Relaxed structures from a DFT study of MeSH adsorbed on Ru(0001), with a full layer of H in fcc hollows

They can include metastable forms and reference structures, such as a clean host or a free molecule. Learned potentials proposed many of the starting structures, and made any amorphous part.

A slab (CH20Ru64S), relaxed in r2SCAN+rVV10 with the first 32 atoms held:
86
Lattice="10.788 0 0 -5.394 9.3427 0 0 0 28" pbc="T T F"
Ru 0 1.557 5
Ru 2.697 1.557 5
Ru 5.394 1.557 5
Ru 8.091 1.557 5
Ru -1.349 3.893 5
Ru 1.349 3.893 5
Ru 4.045 3.893 5
Ru 6.743 3.893 5
Ru -2.697 6.229 5
Ru 0 6.229 5
Ru 2.697 6.229 5
Ru 5.394 6.229 5
Ru -4.045 8.564 5
Ru -1.349 8.564 5
Ru 1.349 8.564 5
Ru 4.045 8.564 5
Ru 1.349 0.779 7.126
Ru 4.045 0.779 7.126
Ru 6.743 0.779 7.126
Ru 9.44 0.779 7.126
Ru 0 3.114 7.126
Ru 2.697 3.114 7.126
Ru 5.394 3.114 7.126
Ru 8.091 3.114 7.126
Ru -1.349 5.45 7.126
Ru 1.349 5.45 7.126
Ru 4.045 5.45 7.126
Ru 6.743 5.45 7.126
Ru -2.697 7.786 7.126
Ru 0 7.786 7.126
Ru 2.697 7.786 7.126
Ru 5.394 7.786 7.126
Ru 0.007 1.557 9.223
Ru 2.708 1.551 9.25
Ru 8.093 1.556 9.224
Ru -1.345 3.89 9.236
Ru 1.353 3.888 9.224
Ru 4.051 3.887 9.231
Ru 6.746 3.889 9.227
Ru -2.691 6.228 9.225
Ru 0.002 6.227 9.223
Ru 2.701 6.226 9.229
Ru 5.4 6.225 9.229
Ru -4.038 8.562 9.231
Ru 1.352 8.562 9.232
Ru 4.05 8.562 9.229
Ru 5.393 1.552 9.251
Ru -1.343 8.569 9.252
Ru 1.339 0.774 11.33
Ru 6.765 0.776 11.329
Ru 9.445 0.779 11.328
Ru 0.006 3.11 11.331
Ru 2.699 3.124 11.334
Ru 5.41 3.125 11.336
Ru 8.096 3.11 11.332
Ru -1.343 5.447 11.331
Ru 1.352 5.445 11.327
Ru 6.749 5.447 11.333
Ru 4.054 5.451 11.332
Ru -2.7 7.763 11.335
Ru 0.016 7.769 11.331
Ru 2.708 7.779 11.332
Ru 5.398 7.779 11.333
Ru 4.052 0.776 11.459
H 4.048 2.508 12.35
H 0.17 9.24 12.343
H -2.82 9.265 12.331
H 10.784 0 12.368
H -1.335 2.336 12.37
H 1.368 2.328 12.366
H 6.726 2.32 12.38
H -2.683 4.662 12.369
H 0.006 4.659 12.368
H 2.693 4.673 12.368
H 5.413 4.672 12.374
H -4.036 6.995 12.377
H -1.341 7.029 12.38
H 1.361 6.992 12.371
H 4.054 7.003 12.373
H 2.721 9.339 12.369
S 4.196 0.757 14.155
H 1.794 0.883 14.397
H -1.415 8.787 14.365
H 2.618 2.43 14.675
C 2.65 1.36 14.874
H 2.656 1.182 15.948

A slab (CH20Ru64S), relaxed in r2SCAN+rVV10 with the first 32 atoms held:
86
Lattice="10.788 0 0 -5.394 9.3427 0 0 0 28" pbc="T T F"
Ru 0 1.557 5
Ru 2.697 1.557 5
Ru 5.394 1.557 5
Ru 8.091 1.557 5
Ru -1.349 3.893 5
Ru 1.349 3.893 5
Ru 4.045 3.893 5
Ru 6.743 3.893 5
Ru -2.697 6.229 5
Ru 0 6.229 5
Ru 2.697 6.229 5
Ru 5.394 6.229 5
Ru -4.045 8.564 5
Ru -1.349 8.564 5
Ru 1.349 8.564 5
Ru 4.045 8.564 5
Ru 1.349 0.779 7.126
Ru 4.045 0.779 7.126
Ru 6.743 0.779 7.126
Ru 9.44 0.779 7.126
Ru 0 3.114 7.126
Ru 2.697 3.114 7.126
Ru 5.394 3.114 7.126
Ru 8.091 3.114 7.126
Ru -1.349 5.45 7.126
Ru 1.349 5.45 7.126
Ru 4.045 5.45 7.126
Ru 6.743 5.45 7.126
Ru -2.697 7.786 7.126
Ru 0 7.786 7.126
Ru 2.697 7.786 7.126
Ru 5.394 7.786 7.126
Ru 0.008 1.553 9.241
Ru 2.698 1.552 9.243
Ru 5.398 1.556 9.227
Ru 8.097 1.556 9.228
Ru -1.345 3.889 9.226
Ru 1.354 3.891 9.232
Ru 4.051 3.889 9.227
Ru 6.747 3.89 9.238
Ru -2.694 6.226 9.227
Ru 0.004 6.225 9.231
Ru 2.703 6.226 9.231
Ru 5.401 6.226 9.227
Ru -4.041 8.565 9.242
Ru -1.344 8.562 9.233
Ru 1.354 8.562 9.231
Ru 4.051 8.562 9.232
Ru 4.057 0.773 11.336
Ru 6.749 0.777 11.332
Ru 9.442 0.774 11.338
Ru 0.005 3.113 11.334
Ru 2.709 3.115 11.337
Ru 5.4 3.11 11.336
Ru 8.1 3.11 11.336
Ru -1.344 5.446 11.333
Ru 1.356 5.448 11.335
Ru 4.053 5.446 11.333
Ru 6.749 5.447 11.336
Ru -2.687 7.779 11.337
Ru 0.009 7.781 11.335
Ru 2.703 7.78 11.335
Ru 5.4 7.777 11.337
Ru 1.356 0.774 11.371
H 1.363 2.405 12.347
H -1.328 2.321 12.378
H 4.037 2.323 12.38
H 6.753 2.334 12.371
H -2.689 4.664 12.372
H 0.006 4.673 12.368
H 2.709 4.667 12.373
H 5.406 4.665 12.371
H -4.038 7.021 12.38
H -1.337 6.997 12.372
H 1.358 7.001 12.374
H 4.057 6.997 12.373
H -2.619 9.296 12.356
H 0.014 9.337 12.372
H 2.704 9.34 12.372
H 5.334 9.296 12.353
H 0.084 2.832 14.445
S 1.356 0.79 14.709
H 0.137 0.236 14.824
H 1.761 3.1 14.943
C 0.876 2.487 15.11
H 0.571 2.569 16.151

A slab (CH20Ru64S), relaxed in r2SCAN+rVV10 with the first 32 atoms held:
86
Lattice="10.788 0 0 -5.394 9.3427 0 0 0 28" pbc="T T F"
Ru 0 1.557 5
Ru 2.697 1.557 5
Ru 5.394 1.557 5
Ru 8.091 1.557 5
Ru -1.349 3.893 5
Ru 1.349 3.893 5
Ru 4.045 3.893 5
Ru 6.743 3.893 5
Ru -2.697 6.229 5
Ru 0 6.229 5
Ru 2.697 6.229 5
Ru 5.394 6.229 5
Ru -4.045 8.564 5
Ru -1.349 8.564 5
Ru 1.349 8.564 5
Ru 4.045 8.564 5
Ru 1.349 0.779 7.126
Ru 4.045 0.779 7.126
Ru 6.743 0.779 7.126
Ru 9.44 0.779 7.126
Ru 0 3.114 7.126
Ru 2.697 3.114 7.126
Ru 5.394 3.114 7.126
Ru 8.091 3.114 7.126
Ru -1.349 5.45 7.126
Ru 1.349 5.45 7.126
Ru 4.045 5.45 7.126
Ru 6.743 5.45 7.126
Ru -2.697 7.786 7.126
Ru 0 7.786 7.126
Ru 2.697 7.786 7.126
Ru 5.394 7.786 7.126
Ru 0.007 1.556 9.231
Ru 5.397 1.556 9.232
Ru 8.097 1.555 9.229
Ru -1.342 3.892 9.223
Ru 1.359 3.886 9.248
Ru 6.745 3.891 9.224
Ru -2.692 6.226 9.236
Ru 0.005 6.223 9.225
Ru 2.702 6.224 9.231
Ru 5.399 6.224 9.223
Ru -4.04 8.562 9.224
Ru -1.346 8.565 9.227
Ru 1.353 8.562 9.229
Ru 4.052 8.561 9.23
Ru 2.703 1.561 9.251
Ru 4.044 3.886 9.253
Ru 1.349 0.758 11.333
Ru 4.061 0.762 11.332
Ru 6.753 0.773 11.332
Ru 9.443 0.772 11.332
Ru -0.007 3.11 11.334
Ru 5.417 3.108 11.332
Ru 8.096 3.114 11.328
Ru -1.34 5.446 11.332
Ru 6.75 5.449 11.33
Ru 1.347 5.462 11.333
Ru 4.062 5.463 11.331
Ru -2.691 7.784 11.332
Ru 0.003 7.781 11.328
Ru 2.705 7.785 11.333
Ru 5.401 7.782 11.333
Ru 2.705 3.11 11.457
H 1.178 2.229 12.347
H 4.196 2.259 12.347
H 2.71 4.815 12.33
H 2.705 0.022 12.38
H -1.35 2.34 12.367
H 6.764 2.332 12.373
H -2.687 4.673 12.368
H 0.025 4.656 12.381
H 5.388 4.657 12.365
H -4.032 6.997 12.37
H -1.344 6.998 12.368
H 1.349 7.006 12.371
H 4.063 7.009 12.374
H 0.015 9.327 12.371
H 2.705 9.338 12.373
H 5.403 9.323 12.372
S 2.606 2.998 14.164
H 1.573 3.837 14.367
H 3.908 5.022 14.393
H 4.838 3.54 14.693
C 3.893 4.047 14.881
H 3.728 4.142 15.952

A slab (CH20Ru64S), relaxed in rev-vdW-DF2 with the first 32 atoms held:
86
Lattice="10.8452 0 0 -5.4226 9.3922 0 0 0 28.1484" pbc="T T F"
Ru 0 1.565 5.027
Ru 2.711 1.565 5.027
Ru 5.423 1.565 5.027
Ru 8.134 1.565 5.027
Ru -1.356 3.914 5.027
Ru 1.356 3.914 5.027
Ru 4.066 3.914 5.027
Ru 6.779 3.914 5.027
Ru -2.711 6.262 5.027
Ru 0 6.262 5.027
Ru 2.711 6.262 5.027
Ru 5.423 6.262 5.027
Ru -4.066 8.609 5.027
Ru -1.356 8.609 5.027
Ru 1.356 8.609 5.027
Ru 4.066 8.609 5.027
Ru 1.356 0.783 7.164
Ru 4.066 0.783 7.164
Ru 6.779 0.783 7.164
Ru 9.49 0.783 7.164
Ru 0 3.131 7.164
Ru 2.711 3.131 7.164
Ru 5.423 3.131 7.164
Ru 8.134 3.131 7.164
Ru -1.356 5.479 7.164
Ru 1.356 5.479 7.164
Ru 4.066 5.479 7.164
Ru 6.779 5.479 7.164
Ru -2.711 7.827 7.164
Ru 0 7.827 7.164
Ru 2.711 7.827 7.164
Ru 5.423 7.827 7.164
Ru 0.007 1.564 9.279
Ru 2.717 1.569 9.298
Ru 5.426 1.563 9.28
Ru 8.14 1.563 9.278
Ru -1.349 3.913 9.273
Ru 1.366 3.907 9.296
Ru 4.065 3.907 9.3
Ru 6.781 3.912 9.273
Ru -2.706 6.259 9.284
Ru 0.005 6.256 9.274
Ru 2.717 6.257 9.279
Ru 5.428 6.258 9.271
Ru -4.061 8.607 9.273
Ru -1.353 8.609 9.275
Ru 1.36 8.607 9.277
Ru 4.073 8.606 9.278
Ru 1.356 0.766 11.392
Ru 4.081 0.769 11.392
Ru 6.787 0.778 11.392
Ru 9.493 0.777 11.391
Ru -0.005 3.126 11.393
Ru 5.442 3.124 11.392
Ru 8.139 3.13 11.388
Ru -1.348 5.475 11.391
Ru 1.355 5.49 11.392
Ru 4.081 5.49 11.39
Ru 6.785 5.477 11.39
Ru -2.706 7.825 11.392
Ru 0.003 7.823 11.387
Ru 2.718 7.827 11.392
Ru 5.429 7.823 11.391
Ru 2.719 3.128 11.498
H 2.719 0.021 12.446
H 1.194 2.246 12.422
H 4.209 2.273 12.422
H 6.798 2.345 12.44
H -1.357 2.351 12.435
H -2.703 4.697 12.437
H 0.024 4.682 12.447
H 5.416 4.682 12.432
H 2.723 4.833 12.405
H -4.056 7.036 12.438
H -1.351 7.036 12.437
H 1.357 7.044 12.439
H 4.083 7.046 12.441
H 0.013 9.378 12.439
H 2.719 9.388 12.44
H 5.431 9.374 12.439
S 2.618 3.02 14.28
H 1.574 3.869 14.464
H 3.927 5.062 14.476
H 4.856 3.576 14.84
C 3.901 4.094 14.995
H 3.715 4.223 16.067

A slab (CH20Ru64S), relaxed in vdW-DF2 with the first 32 atoms held:
86
Lattice="11.1785 0 0 -5.5893 9.6809 0 0 0 29.0136" pbc="T T F"
Ru 0 1.613 5.181
Ru 2.795 1.613 5.181
Ru 5.589 1.613 5.181
Ru 8.384 1.613 5.181
Ru -1.398 4.034 5.181
Ru 1.398 4.034 5.181
Ru 4.191 4.034 5.181
Ru 6.987 4.034 5.181
Ru -2.795 6.455 5.181
Ru 0 6.455 5.181
Ru 2.795 6.455 5.181
Ru 5.589 6.455 5.181
Ru -4.191 8.874 5.181
Ru -1.398 8.874 5.181
Ru 1.398 8.874 5.181
Ru 4.191 8.874 5.181
Ru 1.398 0.807 7.384
Ru 4.191 0.807 7.384
Ru 6.987 0.807 7.384
Ru 9.782 0.807 7.384
Ru 0 3.227 7.384
Ru 2.795 3.227 7.384
Ru 5.589 3.227 7.384
Ru 8.384 3.227 7.384
Ru -1.398 5.647 7.384
Ru 1.398 5.647 7.384
Ru 4.191 5.647 7.384
Ru 6.987 5.647 7.384
Ru -2.795 8.068 7.384
Ru 0 8.068 7.384
Ru 2.795 8.068 7.384
Ru 5.589 8.068 7.384
Ru 0.006 1.61 9.566
Ru 2.8 1.612 9.571
Ru 5.595 1.61 9.566
Ru 8.39 1.611 9.566
Ru -1.392 4.032 9.563
Ru 1.404 4.029 9.57
Ru 4.196 4.029 9.571
Ru 6.992 4.032 9.563
Ru -2.789 6.451 9.569
Ru 0.005 6.45 9.563
Ru 2.8 6.451 9.566
Ru 5.596 6.45 9.562
Ru -4.186 8.871 9.563
Ru -1.393 8.871 9.564
Ru 1.403 8.871 9.565
Ru 4.198 8.871 9.566
Ru 1.403 0.801 11.747
Ru 4.2 0.802 11.746
Ru 6.993 0.803 11.746
Ru 9.787 0.803 11.746
Ru 0.005 3.223 11.747
Ru 5.597 3.222 11.747
Ru 8.39 3.224 11.745
Ru -1.389 5.643 11.746
Ru 1.401 5.647 11.746
Ru 4.199 5.647 11.744
Ru 6.992 5.644 11.746
Ru -2.788 8.066 11.746
Ru 0.005 8.064 11.744
Ru 2.801 8.065 11.746
Ru 5.596 8.064 11.745
Ru 2.801 3.222 11.76
H 2.801 0.006 12.772
H -1.393 2.419 12.769
H 1.365 2.394 12.76
H 4.234 2.401 12.762
H 6.994 2.418 12.77
H -2.789 4.84 12.768
H 0.014 4.833 12.774
H 5.588 4.831 12.769
H 2.801 4.878 12.753
H -4.185 7.256 12.769
H -1.393 7.256 12.768
H 1.403 7.257 12.77
H 4.2 7.258 12.769
H -5.583 9.674 12.769
H 0.007 9.675 12.768
H 2.8 9.677 12.769
H 3.989 5.332 15.015
S 2.764 3.261 15.5
H 1.685 4.074 15.483
H 4.997 4.074 15.757
C 4.031 4.575 15.797
H 3.894 5.027 16.776

A slab (CH20Ru64S), relaxed in RPBE with the first 32 atoms held:
86
Lattice="10.939 0 0 -5.4695 9.4735 0 0 0 28.392" pbc="T T F"
Ru 0 1.579 5.07
Ru 2.735 1.579 5.07
Ru 5.47 1.579 5.07
Ru 8.204 1.579 5.07
Ru -1.368 3.947 5.07
Ru 1.368 3.947 5.07
Ru 4.102 3.947 5.07
Ru 6.837 3.947 5.07
Ru -2.735 6.316 5.07
Ru 0 6.316 5.07
Ru 2.735 6.316 5.07
Ru 5.469 6.316 5.07
Ru -4.102 8.684 5.07
Ru -1.368 8.684 5.07
Ru 1.368 8.684 5.07
Ru 4.102 8.684 5.07
Ru 1.368 0.79 7.226
Ru 4.102 0.79 7.226
Ru 6.837 0.79 7.226
Ru 9.572 0.79 7.226
Ru 0 3.158 7.226
Ru 2.735 3.158 7.226
Ru 5.469 3.158 7.226
Ru 8.204 3.158 7.226
Ru -1.368 5.526 7.226
Ru 1.368 5.526 7.226
Ru 4.102 5.526 7.226
Ru 6.837 5.526 7.226
Ru -2.735 7.895 7.226
Ru 0 7.895 7.226
Ru 2.735 7.895 7.226
Ru 5.47 7.895 7.226
Ru 0.005 1.576 9.359
Ru 2.739 1.576 9.359
Ru 5.474 1.576 9.359
Ru 8.209 1.576 9.359
Ru -1.363 3.945 9.358
Ru 1.372 3.945 9.359
Ru 4.107 3.945 9.359
Ru 6.842 3.945 9.358
Ru -2.73 6.313 9.359
Ru 0.005 6.313 9.358
Ru 2.74 6.313 9.359
Ru 5.474 6.313 9.358
Ru -4.097 8.682 9.359
Ru -1.363 8.682 9.359
Ru 1.372 8.682 9.359
Ru 4.107 8.682 9.359
Ru 1.374 0.786 11.494
Ru 4.108 0.786 11.493
Ru 6.843 0.786 11.494
Ru 9.578 0.786 11.494
Ru 0.007 3.154 11.494
Ru 2.74 3.154 11.493
Ru 5.475 3.154 11.494
Ru 8.211 3.154 11.494
Ru -1.361 5.523 11.493
Ru 1.373 5.523 11.493
Ru 4.108 5.523 11.494
Ru 6.843 5.523 11.493
Ru -2.729 7.892 11.494
Ru 0.006 7.891 11.493
Ru 2.741 7.891 11.493
Ru 5.476 7.891 11.493
H -1.36 2.364 12.52
H 1.374 2.364 12.521
H 4.111 2.363 12.52
H 6.844 2.364 12.52
H -2.727 4.733 12.52
H 0.008 4.733 12.521
H 2.743 4.735 12.52
H 5.476 4.732 12.521
H -4.094 7.101 12.52
H -1.359 7.101 12.52
H 1.375 7.101 12.52
H 4.11 7.1 12.52
H -5.462 9.469 12.52
H -2.726 9.469 12.521
H 0.008 9.469 12.52
H 2.742 9.469 12.52
H 4.229 4.11 15.799
H 4.872 2.705 16.69
C 4.131 3.514 16.713
S 2.494 2.692 16.803
H 1.746 3.819 16.821
H 4.313 4.136 17.597
